Relaxed structures: F-43m BN(110) on P42/nmc HfO2(100)

2 cells of BN(110) on 1 of HfO2(100), with [001] along [010]; the film is strained by +0.9% and −1.3% in the plane and +0.4% along its normal. The learned potential PET-MAD placed the film on the substrate, for up to three pairs of terminations. DFT then relaxed up to 6 Å on each side of the interface, with the rest of the substrate held and the rest of the film rigid, and the same atoms of each slab alone.

The strained slab of F-43m BN(110) alone (22 B and 22 N atoms), relaxed in r2SCAN+rVV10:
44
Lattice="3.5642 0 0 0 5.1523 0 0 0 25.92" pbc="T T F"
N 0.479 0.035 6.558
N 0.479 2.611 6.558
B 1.133 1.323 6.772
B 1.133 3.899 6.772
B 3.092 0.035 7.789
N 2.224 1.323 7.814
B 3.091 2.611 7.789
N 2.224 3.899 7.814
N 0.424 0.035 9.123
B 1.312 1.323 9.134
N 0.424 2.611 9.123
B 1.312 3.899 9.134
B 3.102 0.035 10.397
N 2.211 1.323 10.397
B 3.102 2.611 10.397
N 2.211 3.899 10.397
N 0.429 0.035 11.678
B 1.32 1.323 11.678
N 0.429 2.611 11.678
B 1.32 3.899 11.678
B 3.102 0.035 12.96
N 2.211 1.323 12.96
B 3.102 2.611 12.96
N 2.211 3.899 12.96
N 0.429 0.035 14.242
B 1.32 1.323 14.242
N 0.429 2.611 14.242
B 1.32 3.899 14.242
B 3.102 0.035 15.523
N 2.211 1.323 15.523
B 3.102 2.611 15.523
N 2.211 3.899 15.523
N 0.427 0.035 16.796
B 1.317 1.323 16.779
N 0.427 2.611 16.796
B 1.317 3.9 16.779
B 3.098 0.036 18.121
N 2.229 1.323 18.103
B 3.098 2.612 18.121
N 2.229 3.9 18.103
B 1.129 1.325 19.137
B 1.129 3.901 19.137
N 0.482 0.037 19.358
N 0.482 2.613 19.358
